Relaxed point defects in W3O8Zn3 (R-3m)

Each is one defect in a periodic cell, named by the atoms that it adds and removes. Nearby atoms may have rearranged, and its site needn't be the most stable one. Unless it was free, the lattice is the bulk crystal's, which may come from another functional.

One Zn vacancy (O48W18Zn17, charge +2), loosely relaxed in r2SCAN:
83
Lattice="-8.643 -4.9901 0 -8.643 4.9901 0 -2.881 -1.6634 -10.784" pbc="T T T"
Zn -17.306 -0.013 -10.023
Zn -11.511 -0.014 -9.992
Zn -5.767 0.015 -9.993
O -11.529 -3.33 -9.629
O -5.763 -3.328 -9.562
O -8.648 1.658 -9.629
O -10.237 -5.911 -9.352
O -14.411 -3.158 -9.328
O -8.613 -3.207 -9.27
O -15.725 -0.867 -9.27
O -13.098 -0.866 -9.254
O -9.938 -0.923 -9.329
O -7.299 -0.932 -9.255
O -4.234 -0.927 -9.251
O -11.561 1.783 -9.249
W -11.525 -4.771 -8.12
W -16.043 -2.613 -8.125
W -12.777 -2.615 -8.12
W -10.283 -2.609 -8.125
W -7.035 -2.597 -8.078
W -14.41 0.194 -8.077
W -8.651 0.22 -8.119
W -13.138 2.393 -8.076
W -9.893 2.382 -8.121
O -14.41 -1.662 -6.998
O -8.644 -1.67 -6.998
O -11.529 3.322 -6.995
O -7.209 -4.163 -6.879
O -5.768 -1.673 -6.872
O -12.975 0.829 -6.871
O -12.884 -4.115 -6.706
O -10.173 -4.112 -6.708
O -17.29 -1.767 -6.706
O -11.528 -1.769 -6.705
O -10.005 0.878 -6.706
O -7.294 0.879 -6.706
Zn -17.3 -0.009 -5.801
Zn -11.526 -0.009 -5.798
Zn -5.77 0.001 -5.797
Zn -11.526 -3.331 -5.392
Zn -8.647 1.662 -5.392
Zn -14.402 -1.669 -4.989
Zn -8.646 -1.659 -4.989
Zn -2.87 -1.657 -4.984
O -12.878 -2.547 -4.079
O -10.167 -2.546 -4.079
O -8.644 0.1 -4.079
O -2.882 0.1 -4.078
O -9.999 2.444 -4.076
O -7.288 2.446 -4.079
O -7.197 -2.497 -3.914
O -14.402 0.004 -3.913
O -12.961 2.496 -3.906
O -17.284 0 -3.79
O -11.528 0.002 -3.788
O -5.762 -0.007 -3.788
W -10.278 -4.051 -2.664
W -11.52 -1.888 -2.667
W -5.761 -1.863 -2.708
W -15.675 0.928 -2.709
W -13.135 0.93 -2.707
W -9.889 0.941 -2.66
W -7.394 0.946 -2.665
W -4.129 0.944 -2.66
W -8.646 3.102 -2.665
O -8.61 -3.452 -1.536
O -7.074 -0.803 -1.532
O -4.446 -0.801 -1.514
O -15.937 -0.742 -1.533
O -12.874 -0.737 -1.531
O -10.234 -0.746 -1.456
O -11.558 1.538 -1.514
O -5.761 1.489 -1.457
O -9.934 4.242 -1.434
O -11.524 -3.327 -1.157
O -14.408 1.66 -1.224
O -8.642 1.662 -1.156
Zn -14.405 -1.684 -0.793
Zn -8.66 -1.654 -0.793
Zn -2.866 -1.655 -0.762
Zn -11.533 0.006 0
Zn -5.76 -0.013 -0.001
Zn -8.646 4.987 0

One Zn vacancy (O48W18Zn17, charge -2), loosely relaxed in r2SCAN:
83
Lattice="-8.643 -4.9901 0 -8.643 4.9901 0 -2.881 -1.6634 -10.784" pbc="T T T"
Zn -17.314 -0.019 -9.998
Zn -11.523 0.03 -10.004
Zn -5.73 -0.022 -10.003
O -11.523 -3.338 -9.624
O -14.396 1.664 -9.629
O -8.65 1.664 -9.627
O -14.39 -3.191 -9.322
O -8.651 -3.189 -9.317
O -15.727 -0.913 -9.32
O -13.092 -0.895 -9.327
O -9.952 -0.891 -9.326
O -7.317 -0.914 -9.325
O -18.785 -0.868 -9.138
O -4.262 -0.869 -9.139
O -11.523 1.726 -9.138
W -11.528 -4.798 -8.114
W -16.029 -2.624 -8.133
W -12.766 -2.597 -8.125
W -10.28 -2.593 -8.131
W -7.013 -2.621 -8.127
W -14.418 0.221 -8.125
W -8.627 0.22 -8.124
W -13.135 2.392 -8.121
W -9.914 2.39 -8.117
O -14.407 -1.664 -7.016
O -8.639 -1.667 -7.016
O -11.522 3.322 -6.963
O -12.888 -4.108 -6.707
O -10.168 -4.102 -6.711
O -17.277 -1.771 -6.71
O -11.521 -1.757 -6.675
O -5.768 -1.762 -6.708
O -15.764 0.876 -6.676
O -13.05 0.869 -6.708
O -9.999 0.867 -6.707
O -7.276 0.876 -6.676
Zn -17.295 -0.008 -5.836
Zn -11.528 -0.002 -5.801
Zn -5.761 -0.008 -5.8
Zn -11.523 -3.328 -5.394
Zn -14.403 1.661 -5.395
Zn -8.64 1.66 -5.395
Zn -14.402 -1.66 -4.988
Zn -8.636 -1.666 -4.987
Zn -11.512 3.33 -4.954
O -12.886 -2.545 -4.113
O -10.164 -2.536 -4.082
O -7.114 -2.538 -4.081
O -14.395 0.093 -4.081
O -8.642 0.089 -4.113
O -2.886 0.102 -4.079
O -13.043 2.445 -4.113
O -9.995 2.434 -4.078
O -7.274 2.439 -4.082
O -17.283 -0.001 -3.825
O -11.524 0 -3.772
O -5.757 -0.004 -3.771
W -10.251 -4.058 -2.671
W -11.535 -1.889 -2.665
W -5.746 -1.892 -2.662
W -15.667 0.929 -2.667
W -9.881 0.925 -2.657
W -7.399 0.93 -2.662
W -13.152 0.953 -2.66
W -4.132 0.954 -2.656
W -8.633 3.127 -2.673
O -8.639 -3.396 -1.651
O -15.899 -0.801 -1.65
O -10.02 4.188 -1.651
O -12.845 -0.755 -1.464
O -10.209 -0.779 -1.462
O -7.071 -0.774 -1.462
O -4.435 -0.757 -1.47
O -11.512 1.522 -1.472
O -5.772 1.522 -1.467
O -11.514 -3.332 -1.161
O -14.409 1.658 -1.157
O -8.64 1.669 -1.162
Zn -8.639 -1.701 -0.782
Zn -14.431 -1.649 -0.785
Zn -11.491 3.342 -0.787
Zn -11.519 -0.006 -0.003
Zn -5.761 -0.001 -0.003

One Zn vacancy (O48W18Zn17, charge +1, atomic moments summing to 0.9 μB), loosely relaxed in r2SCAN:
83
Lattice="-8.643 -4.9901 0 -8.643 4.9901 0 -2.881 -1.6634 -10.784" pbc="T T T"
Zn -17.301 -0.01 -10.018
Zn -11.517 -0.01 -9.99
Zn -5.766 0.008 -9.99
O -11.529 -3.33 -9.628
O -14.407 1.661 -9.57
O -8.647 1.659 -9.628
O -10.231 -5.908 -9.343
O -14.41 -3.164 -9.325
O -8.62 -3.204 -9.276
O -15.726 -0.875 -9.277
O -13.098 -0.876 -9.269
O -9.943 -0.919 -9.327
O -7.307 -0.926 -9.27
O -4.225 -0.922 -9.265
O -11.552 1.789 -9.262
W -11.527 -4.771 -8.121
W -16.042 -2.61 -8.125
W -12.777 -2.612 -8.121
W -10.28 -2.61 -8.125
W -7.027 -2.603 -8.075
W -14.41 0.204 -8.074
W -8.649 0.219 -8.12
W -13.148 2.388 -8.075
W -9.895 2.381 -8.122
O -14.41 -1.668 -6.999
O -8.649 -1.667 -6.999
O -11.525 3.325 -6.999
O -5.768 -1.681 -6.837
O -15.847 0.829 -6.846
O -12.981 0.832 -6.838
O -12.884 -4.114 -6.705
O -10.173 -4.113 -6.705
O -17.29 -1.768 -6.705
O -11.527 -1.769 -6.705
O -10.004 0.877 -6.706
O -7.293 0.879 -6.705
Zn -17.29 -0.004 -5.796
Zn -11.536 -0.003 -5.798
Zn -5.769 -0.01 -5.798
Zn -11.526 -3.33 -5.392
Zn -8.646 1.661 -5.392
Zn -14.401 -1.657 -4.989
Zn -8.635 -1.664 -4.988
Zn -2.882 -1.664 -4.99
O -12.879 -2.548 -4.079
O -10.167 -2.545 -4.08
O -8.645 0.1 -4.08
O -2.881 0.099 -4.08
O -9.999 2.444 -4.08
O -7.287 2.446 -4.08
O -7.19 -2.501 -3.947
O -14.402 0.013 -3.948
O -12.967 2.492 -3.939
O -17.289 -0.003 -3.787
O -11.523 -0.001 -3.787
O -5.762 -0.001 -3.787
W -10.276 -4.05 -2.663
W -11.522 -1.887 -2.665
W -5.761 -1.873 -2.711
W -15.666 0.933 -2.709
W -13.144 0.935 -2.71
W -9.891 0.942 -2.66
W -7.394 0.943 -2.664
W -4.13 0.941 -2.66
W -8.644 3.103 -2.664
O -8.619 -3.458 -1.522
O -7.074 -0.793 -1.517
O -4.445 -0.793 -1.508
O -15.947 -0.747 -1.52
O -12.865 -0.742 -1.516
O -10.229 -0.749 -1.458
O -11.551 1.536 -1.509
O -5.762 1.495 -1.459
O -9.94 4.239 -1.442
O -11.524 -3.328 -1.157
O -14.407 1.661 -1.215
O -8.643 1.662 -1.157
Zn -14.405 -1.677 -0.795
Zn -8.655 -1.658 -0.795
Zn -2.87 -1.658 -0.766
Zn -11.536 0.011 -0.001
Zn -5.757 -0.019 -0.001
Zn -8.646 4.987 0

One W vacancy (O48W17Zn18, charge -2), loosely relaxed in r2SCAN:
83
Lattice="-8.643 -4.9901 0 -8.643 4.9901 0 -2.881 -1.6634 -10.784" pbc="T T T"
Zn -8.652 -1.658 -10.762
Zn -2.902 -1.653 -10.766
Zn -14.296 -1.731 -10.698
Zn -8.649 -4.99 -9.99
Zn -5.771 0.024 -9.982
Zn -11.552 -0.01 -9.942
O -5.771 -3.272 -9.626
O -8.694 1.64 -9.624
O -11.557 -3.309 -9.496
O -14.638 -3.196 -9.437
O -13.205 -0.702 -9.436
O -15.78 -0.867 -9.253
O -9.992 -0.939 -9.314
O -7.354 -0.925 -9.344
O -4.192 -0.849 -9.315
O -11.521 1.844 -9.335
O -10.189 -5.867 -9.234
O -8.653 -3.224 -9.215
W -11.496 -4.736 -8.1
W -10.286 -2.651 -8.106
W -15.992 -2.608 -8.144
W -6.984 -2.593 -8.098
W -4.513 -2.585 -8.127
W -14.388 0.187 -8.136
W -8.656 0.207 -8.12
W -9.892 2.356 -8.101
O -8.616 -1.683 -7.008
O -14.605 -1.549 -6.966
O -11.495 3.314 -7.007
O -12.81 -4.269 -6.796
O -11.347 -1.75 -6.792
O -10.096 -4.153 -6.72
O -7.119 -4.075 -6.679
O -17.315 -1.783 -6.683
O -5.747 -1.781 -6.651
O -13.03 0.862 -6.72
O -9.972 0.88 -6.653
O -7.26 0.874 -6.722
Zn -11.508 -0.054 -5.866
Zn -5.712 0.014 -5.859
Zn -17.233 -0.037 -5.822
Zn -11.646 -3.257 -5.529
Zn -14.387 1.633 -5.389
Zn -8.606 1.664 -5.389
Zn -14.426 -1.645 -5.063
Zn -8.646 -1.674 -5.004
Zn -2.864 -1.648 -4.997
O -12.898 -2.53 -4.091
O -10.2 -2.547 -4.135
O -7.12 -2.546 -4.073
O -14.399 0.092 -4.057
O -8.633 0.089 -4.072
O -2.887 0.141 -4.143
O -7.268 2.441 -4.064
O -13.034 2.452 -4.073
O -9.992 2.451 -4.063
O -17.267 -0.003 -3.767
O -11.518 0.003 -3.787
O -5.758 -0.002 -3.779
W -10.271 -4.043 -2.701
W -11.516 -1.878 -2.688
W -5.76 -1.881 -2.658
W -13.143 0.943 -2.656
W -9.883 0.937 -2.651
W -4.126 0.939 -2.683
W -8.627 3.104 -2.652
W -7.007 -4.044 -2.644
W -7.384 0.935 -2.65
O -8.646 -3.454 -1.462
O -15.956 -0.756 -1.461
O -12.826 -0.758 -1.497
O -10.176 -0.788 -1.494
O -4.438 -0.762 -1.48
O -1.314 -0.756 -1.491
O -11.518 1.521 -1.499
O -5.748 1.522 -1.485
O -7.081 -0.774 -1.435
O -11.509 -3.338 -1.196
O -8.626 1.66 -1.151
O -5.754 -3.319 -1.15
Zn -14.372 -1.661 -0.768
Zn -11.508 3.314 -0.771
Zn -8.646 -1.667 -0.656

One W vacancy (O48W17Zn18, charge -3, atomic moments summing to 0.9 μB), loosely relaxed in r2SCAN:
83
Lattice="-8.643 -4.9901 0 -8.643 4.9901 0 -2.881 -1.6634 -10.784" pbc="T T T"
Zn -8.64 -1.659 -10.758
Zn -2.895 -1.666 -10.756
Zn -14.301 -1.73 -10.702
Zn -8.661 -4.984 -9.985
Zn -5.742 0.035 -9.953
Zn -11.54 -0.049 -9.918
O -5.766 -3.27 -9.631
O -8.693 1.637 -9.63
O -11.54 -3.333 -9.497
O -14.645 -3.183 -9.445
O -13.217 -0.701 -9.449
O -8.597 -3.188 -9.319
O -18.832 -0.929 -9.298
O -15.785 -0.866 -9.254
O -9.952 -0.918 -9.326
O -7.326 -0.906 -9.327
O -4.194 -0.891 -9.332
O -11.52 1.808 -9.321
W -11.48 -4.751 -8.102
W -10.247 -2.667 -8.101
W -16.002 -2.608 -8.145
W -6.992 -2.598 -8.112
W -4.509 -2.597 -8.127
W -14.389 0.193 -8.141
W -8.646 0.212 -8.12
W -9.888 2.357 -8.108
O -8.587 -1.663 -6.999
O -14.614 -1.544 -6.968
O -11.493 3.286 -7.002
O -12.831 -4.276 -6.763
O -10.117 -4.154 -6.672
O -7.124 -4.074 -6.681
O -17.317 -1.778 -6.68
O -5.752 -1.784 -6.66
O -11.35 -1.716 -6.749
O -13.039 0.866 -6.711
O -9.965 0.887 -6.654
O -7.266 0.884 -6.71
Zn -11.503 -0.049 -5.868
Zn -5.711 0.014 -5.868
Zn -17.247 -0.027 -5.825
Zn -11.664 -3.239 -5.558
Zn -14.396 1.641 -5.394
Zn -8.612 1.671 -5.387
Zn -14.418 -1.653 -5.068
Zn -8.662 -1.674 -5.011
Zn -2.871 -1.632 -5.008
O -12.901 -2.528 -4.083
O -10.196 -2.547 -4.115
O -7.127 -2.543 -4.071
O -4.395 -2.534 -4.077
O -14.404 0.092 -4.065
O -8.637 0.091 -4.068
O -2.887 0.142 -4.13
O -7.27 2.444 -4.059
O -9.998 2.456 -4.058
O -17.272 -0.005 -3.763
O -11.521 0.005 -3.775
O -5.763 -0.001 -3.773
W -10.28 -4.038 -2.691
W -11.519 -1.884 -2.679
W -5.764 -1.879 -2.659
W -13.148 0.945 -2.66
W -4.121 0.944 -2.679
W -7.012 -4.045 -2.647
W -9.888 0.938 -2.649
W -7.388 0.933 -2.646
W -8.632 3.103 -2.646
O -8.646 -3.453 -1.472
O -15.956 -0.76 -1.468
O -12.835 -0.754 -1.501
O -10.18 -0.784 -1.49
O -7.09 -0.776 -1.451
O -4.434 -0.762 -1.493
O -1.313 -0.756 -1.486
O -11.525 1.528 -1.504
O -5.751 1.52 -1.485
O -11.512 -3.335 -1.183
O -5.757 -3.321 -1.157
O -8.631 1.657 -1.148
Zn -14.375 -1.663 -0.767
Zn -11.511 3.317 -0.768
Zn -8.647 -1.671 -0.641

One O vacancy (O47W18Zn18, charge -2), loosely relaxed in r2SCAN:
83
Lattice="-8.643 -4.9901 0 -8.643 4.9901 0 -2.881 -1.6634 -10.784" pbc="T T T"
Zn -2.899 -1.674 -10.758
Zn -8.653 -1.626 -10.78
Zn -11.516 -0.061 -9.952
Zn -5.757 0.006 -9.995
Zn -8.708 -4.966 -9.946
O -14.407 1.647 -9.627
O -8.662 1.64 -9.629
O -11.485 -3.344 -9.527
O -14.449 -3.16 -9.369
O -8.587 -3.12 -9.415
O -18.897 -0.952 -9.339
O -4.24 -0.98 -9.347
O -15.755 -0.885 -9.311
O -13.1 -0.923 -9.31
O -7.324 -0.875 -9.293
O -11.541 1.749 -9.282
O -9.963 -0.912 -9.231
W -16.053 -2.598 -8.141
W -12.82 -2.644 -8.086
W -7.01 -2.604 -8.13
W -14.414 0.212 -8.125
W -8.644 0.224 -8.096
W -13.166 2.369 -8.123
W -9.916 2.374 -8.139
W -11.621 -4.765 -8.035
W -10.157 -2.687 -8.006
O -14.442 -1.662 -7.011
O -8.572 -1.605 -6.959
O -11.556 3.297 -6.981
Zn -9.027 -4.683 -6.773
O -17.336 -1.68 -6.761
O -5.765 -1.775 -6.69
O -11.552 -1.737 -6.7
O -15.71 0.857 -6.7
O -13.051 0.868 -6.697
O -10.002 0.908 -6.675
O -7.312 0.935 -6.666
O -12.93 -4.131 -6.626
Zn -11.53 -0.023 -5.804
Zn -5.803 -0.007 -5.788
Zn -11.112 -3.547 -5.643
Zn -14.433 1.634 -5.375
Zn -8.657 1.782 -5.389
Zn -14.382 -1.665 -4.987
Zn -11.518 3.329 -4.964
Zn -8.625 -1.659 -4.95
O -12.84 -2.555 -4.116
O -10.164 -2.562 -4.114
O -7.122 -2.547 -4.05
O -4.415 -2.542 -4.072
O -14.403 0.09 -4.05
O -8.642 0.132 -4.089
O -2.845 0.123 -4.121
O -7.278 2.465 -4.062
O -10.002 2.468 -4.047
O -11.517 0.015 -3.77
O -5.773 -0.007 -3.773
O -17.277 -0.001 -3.593
W -10.255 -4.048 -2.654
W -11.517 -1.892 -2.698
W -7.393 0.948 -2.654
W -4.111 0.954 -2.704
W -7.019 -4.053 -2.617
W -5.764 -1.883 -2.641
W -13.156 0.945 -2.645
W -9.882 0.946 -2.644
W -8.633 3.122 -2.62
O -12.825 -0.768 -1.489
O -10.184 -0.771 -1.486
O -7.089 -0.756 -1.462
O -4.436 -0.747 -1.502
O -11.516 1.523 -1.464
O -5.744 1.521 -1.489
O -8.644 -3.449 -1.432
O -15.956 -0.767 -1.423
O -1.317 -0.76 -1.43
O -11.534 -3.318 -1.182
O -8.629 1.646 -1.135
O -14.391 1.67 -1.133
Zn -14.379 -1.667 -0.784
Zn -2.895 -1.654 -0.783
Zn -8.636 -1.654 -0.705
Zn -11.516 0.005 -0.002

One O vacancy (O47W18Zn18, charge -1, atomic moments summing to 0.9 μB), loosely relaxed in r2SCAN:
83
Lattice="-8.643 -4.9901 0 -8.643 4.9901 0 -2.881 -1.6634 -10.784" pbc="T T T"
Zn -8.657 -1.645 -10.777
Zn -2.906 -1.646 -10.75
Zn -8.682 -4.971 -9.991
Zn -11.519 -0.014 -9.971
Zn -5.75 -0.002 -10
O -5.748 -3.3 -9.626
O -8.658 1.631 -9.626
O -11.457 -3.367 -9.534
O -14.433 -3.181 -9.332
O -8.609 -3.145 -9.35
O -18.865 -0.953 -9.34
O -15.752 -0.888 -9.309
O -13.113 -0.886 -9.331
O -9.978 -0.908 -9.258
O -7.328 -0.878 -9.301
O -4.205 -0.879 -9.255
O -11.547 1.788 -9.276
W -16.048 -2.612 -8.142
W -12.811 -2.585 -8.103
W -7.004 -2.587 -8.135
W -4.52 -2.591 -8.104
W -14.414 0.232 -8.138
W -8.652 0.214 -8.103
W -9.903 2.359 -8.131
W -11.445 -4.784 -8.01
W -10.221 -2.664 -8.018
O -14.428 -1.651 -7.025
O -8.62 -1.659 -6.968
O -11.515 3.303 -6.966
Zn -9.035 -4.766 -6.757
O -12.935 -4.128 -6.707
O -7.167 -4.114 -6.741
O -5.782 -1.775 -6.677
O -17.311 -1.722 -6.744
O -11.537 -1.704 -6.712
O -13.081 0.879 -6.691
O -9.998 0.898 -6.676
O -7.304 0.909 -6.684
Zn -11.535 0.005 -5.789
Zn -5.775 0.001 -5.791
Zn -11.236 -3.483 -5.598
Zn -14.48 1.617 -5.382
Zn -8.638 1.751 -5.379
Zn -14.382 -1.672 -4.979
Zn -8.629 -1.652 -4.939
Zn -11.518 3.316 -4.937
O -12.824 -2.57 -4.138
O -10.16 -2.572 -4.113
O -7.13 -2.553 -4.055
O -4.425 -2.555 -4.088
O -14.41 0.085 -4.061
O -8.639 0.125 -4.081
O -2.85 0.116 -4.118
O -7.271 2.459 -4.057
O -9.993 2.459 -4.05
O -11.516 0.012 -3.771
O -5.769 -0.008 -3.775
O -17.278 -0.004 -3.606
W -10.253 -4.056 -2.655
W -11.515 -1.896 -2.697
W -5.763 -1.892 -2.651
W -13.16 0.942 -2.654
W -4.114 0.947 -2.698
W -15.664 0.931 -2.622
W -9.879 0.947 -2.64
W -7.39 0.947 -2.649
W -8.631 3.121 -2.621
O -12.826 -0.771 -1.487
O -10.191 -0.774 -1.479
O -7.079 -0.761 -1.459
O -4.443 -0.755 -1.493
O -11.522 1.516 -1.465
O -5.744 1.515 -1.486
O -8.647 -3.452 -1.434
O -15.96 -0.764 -1.42
O -1.312 -0.754 -1.418
O -11.532 -3.321 -1.18
O -14.39 1.666 -1.146
O -8.628 1.65 -1.136
Zn -14.384 -1.672 -0.789
Zn -2.893 -1.661 -0.792
Zn -8.633 -1.655 -0.721
Zn -11.528 -0.01 -0.006

One interstitial Zn atom (O48W18Zn19, charge +2), relaxed in r2SCAN:
85
Lattice="-8.643 -4.9901 0 -8.643 4.9901 0 -2.881 -1.6634 -10.784" pbc="T T T"
Zn -10.499 2.774 -10.59
Zn -8.594 -4.944 -10.004
Zn -11.524 -0.032 -10.002
Zn -5.93 0.113 -9.933
O -11.515 -3.338 -9.617
O -5.732 -3.3 -9.615
O -8.684 1.706 -9.626
O -8.633 -3.172 -9.296
O -14.403 -3.12 -9.313
O -15.718 -0.887 -9.285
O -13.086 -0.888 -9.312
O -9.956 -0.887 -9.293
O -7.367 -0.916 -9.318
O -18.788 -0.872 -9.213
O -4.306 -0.822 -9.188
O -11.503 1.773 -9.219
W -11.516 -4.743 -8.084
W -16.03 -2.578 -8.11
W -12.764 -2.585 -8.124
W -10.262 -2.592 -8.12
W -7.001 -2.599 -8.113
W -4.509 -2.599 -8.086
W -14.391 0.229 -8.117
W -8.651 0.223 -8.115
W -9.877 2.389 -8.008
O -14.394 -1.653 -7.015
O -8.629 -1.65 -7.018
O -2.871 -1.651 -6.971
O -12.884 -4.075 -6.696
O -10.152 -4.079 -6.691
O -7.109 -4.103 -6.712
O -5.761 -1.762 -6.683
O -11.519 -1.729 -6.728
O -13.034 0.877 -6.698
O -7.248 0.868 -6.739
O -17.234 -1.775 -6.64
O -9.959 0.855 -6.649
Zn -8.625 -4.976 -5.825
Zn -11.516 0.002 -5.779
Zn -5.738 0.001 -5.79
Zn -11.546 -3.279 -5.412
Zn -8.573 1.615 -5.376
Zn -14.375 1.667 -5.393
Zn -14.377 -1.662 -4.993
Zn -8.597 -1.668 -5.005
Zn -11.484 3.312 -4.962
O -10.154 -2.522 -4.14
O -7.076 -2.54 -4.087
O -14.349 0.099 -4.106
O -8.592 0.064 -4.059
O -2.877 0.11 -4.147
O -12.999 2.437 -4.071
O -9.959 2.413 -4.093
O -7.228 2.408 -4.091
O -12.866 -2.534 -4.044
O -17.239 -0.016 -3.815
O -11.482 -0.018 -3.768
O -5.715 -0.013 -3.771
W -10.234 -4.056 -2.78
W -11.46 -1.892 -2.672
W -5.718 -1.896 -2.667
W -15.601 0.934 -2.7
W -13.109 0.93 -2.673
W -9.849 0.926 -2.665
W -7.345 0.919 -2.664
W -4.079 0.911 -2.675
W -8.595 3.077 -2.701
O -8.607 -3.439 -1.569
O -15.806 -0.843 -1.595
O -9.963 4.197 -1.572
O -12.746 -0.755 -1.47
O -10.155 -0.781 -1.493
O -7.023 -0.779 -1.474
O -4.389 -0.781 -1.5
O -11.478 1.502 -1.488
O -5.706 1.454 -1.474
O -11.424 -3.374 -1.159
O -14.377 1.632 -1.171
O -8.595 1.671 -1.169
Zn -14.187 -1.778 -0.848
Zn -8.584 -1.631 -0.783
Zn -11.512 3.275 -0.782
Zn -9.626 -4.427 -0.197
Zn -11.483 0.033 -0.003
Zn -5.746 -0.043 -0.001

One interstitial Zn atom (O48W18Zn19, charge -2), loosely relaxed in r2SCAN:
85
Lattice="-8.643 -4.9901 0 -8.643 4.9901 0 -2.881 -1.6634 -10.784" pbc="T T T"
Zn -8.637 -1.675 -10.776
Zn -8.651 -4.954 -9.989
Zn -11.493 -0.01 -9.968
Zn -5.758 -0.026 -9.984
O -11.496 -3.307 -9.65
O -5.764 -3.262 -9.694
O -8.668 1.579 -9.709
O -14.363 -3.199 -9.427
O -18.837 -0.897 -9.368
O -15.731 -0.894 -9.417
O -13.079 -0.893 -9.413
O -7.343 -0.899 -9.371
O -4.174 -0.881 -9.381
O -11.546 1.808 -9.411
O -8.638 -3.168 -9.306
O -9.94 -0.914 -9.341
W -16.025 -2.666 -8.28
W -11.516 -4.755 -8.169
W -12.773 -2.593 -8.195
W -6.986 -2.564 -8.179
W -4.494 -2.577 -8.202
W -8.648 0.2 -8.159
W -14.378 0.254 -8.243
W -9.91 2.343 -8.232
W -10.286 -2.585 -8.148
O -14.413 -1.662 -7.341
O -11.531 3.306 -7.219
O -8.631 -1.646 -7.015
O -17.286 -1.831 -6.911
O -10.199 -4.029 -6.761
O -7.085 -4.009 -6.818
O -13.049 0.899 -6.772
O -7.289 0.905 -6.758
O -12.888 -4.091 -6.744
O -11.549 -1.746 -6.724
O -5.734 -1.739 -6.742
O -9.995 0.895 -6.738
Zn -15.905 -0.74 -5.971
Zn -11.541 0.02 -5.814
Zn -5.763 0.035 -5.813
Zn -9.551 -5.331 -5.389
Zn -11.561 -3.32 -5.398
Zn -14.369 1.665 -5.409
Zn -8.633 1.697 -5.398
Zn -8.628 -1.704 -4.984
Zn -11.463 3.301 -4.965
Zn -14.371 -1.689 -4.665
O -10.163 -2.565 -4.053
O -7.082 -2.556 -4.076
O -13.015 2.463 -4.071
O -12.832 -2.557 -4.024
O -8.625 0.054 -4.047
O -14.31 0.199 -3.96
O -2.932 0.161 -3.97
O -9.948 2.316 -3.965
O -7.318 2.314 -3.942
O -5.75 0.005 -3.756
O -11.504 -0.007 -3.75
O -8.633 -4.977 -3.517
W -10.265 -4.032 -2.581
W -6.983 -4.013 -2.598
W -11.499 -1.874 -2.621
W -5.737 -1.859 -2.649
W -9.861 0.882 -2.595
W -7.398 0.877 -2.589
W -13.113 1.006 -2.609
W -4.121 0.97 -2.589
W -8.632 3.054 -2.569
O -12.832 -0.726 -1.463
O -8.625 -3.448 -1.412
O -15.931 -0.754 -1.434
O -10.216 -0.805 -1.413
O -7.026 -0.806 -1.398
O -4.434 -0.736 -1.444
O -11.47 1.518 -1.434
O -5.783 1.504 -1.433
O -9.952 4.232 -1.413
O -11.526 -3.296 -1.115
O -5.722 -3.266 -1.129
O -8.63 1.595 -1.096
Zn -14.372 -1.67 -0.842
Zn -8.625 -1.653 -0.784
Zn -2.879 -1.662 -0.832
Zn -8.618 -4.975 -0.019
Zn -11.516 0.003 -0.02

One interstitial Zn atom (O48W18Zn19, charge -4), loosely relaxed in r2SCAN:
85
Lattice="-8.643 -4.9901 0 -8.643 4.9901 0 -2.881 -1.6634 -10.784" pbc="T T T"
Zn -14.409 -1.687 -10.767
Zn -8.645 -1.671 -10.775
Zn -4.066 -1.566 -10.581
Zn -19.093 -1.53 -10.451
Zn -11.523 -0.051 -9.997
Zn -17.204 -0.02 -9.993
Zn -5.821 -0.046 -9.986
O -11.534 -3.407 -9.585
O -14.438 1.566 -9.57
O -8.6 1.576 -9.555
O -13.111 -0.923 -9.357
O -14.395 -3.202 -9.343
O -8.65 -3.196 -9.348
O -15.694 -0.979 -9.282
O -7.368 -0.97 -9.294
O -9.935 -0.917 -9.346
O -11.494 1.462 -8.869
O -18.37 -0.66 -8.565
O -4.722 -0.586 -8.473
W -15.986 -2.694 -8.085
W -7.035 -2.7 -8.091
W -12.744 -2.6 -8.103
W -10.3 -2.609 -8.112
W -4.462 -2.568 -8.062
W -14.429 0.177 -8.091
W -8.601 0.153 -8.09
W -11.539 -4.899 -8.033
W -9.884 2.357 -8.013
O -14.39 -1.699 -6.986
O -8.647 -1.718 -6.988
O -11.505 3.277 -6.836
O -13.06 0.834 -6.69
O -9.952 0.788 -6.659
O -10.188 -4.061 -6.633
O -12.859 -4.038 -6.612
O -17.188 -1.866 -6.61
O -5.829 -1.853 -6.63
O -11.513 -1.713 -6.645
O -15.763 0.808 -6.614
O -7.249 0.789 -6.64
Zn -17.333 -0.052 -5.909
Zn -5.688 -0.061 -5.874
Zn -11.529 0.015 -5.806
Zn -11.525 -3.264 -5.392
Zn -14.394 1.618 -5.389
Zn -8.605 1.562 -5.373
Zn -14.424 -1.655 -5.013
Zn -8.639 -1.673 -5.015
Zn -2.857 -1.635 -4.883
O -12.905 -2.48 -4.117
O -10.184 -2.472 -4.094
O -7.111 -2.507 -4.109
O -4.405 -2.515 -4.123
O -8.645 0.042 -4.067
O -14.366 0.1 -4.082
O -2.927 0.145 -4.091
O -9.991 2.4 -4.118
O -7.259 2.412 -4.109
O -8.654 -4.964 -3.869
O -5.77 0.03 -3.782
O -11.524 0.054 -3.774
W -10.289 -3.997 -2.719
W -7.02 -4.017 -2.719
W -11.557 -1.828 -2.69
W -5.755 -1.845 -2.694
W -9.886 0.945 -2.65
W -7.396 0.942 -2.655
W -13.147 1 -2.668
W -4.162 1.013 -2.678
W -8.635 3.118 -2.745
O -15.856 -0.836 -1.822
O -10.072 4.157 -1.815
O -8.649 -3.331 -1.728
O -7.094 -0.755 -1.459
O -12.855 -0.711 -1.485
O -10.212 -0.747 -1.455
O -4.459 -0.712 -1.515
O -11.52 1.581 -1.484
O -5.782 1.575 -1.467
O -11.571 -3.222 -1.217
O -5.747 -3.246 -1.203
O -8.641 1.727 -1.168
Zn -8.656 -1.678 -0.729
Zn -14.43 -1.586 -0.725
Zn -2.904 -1.588 -0.742
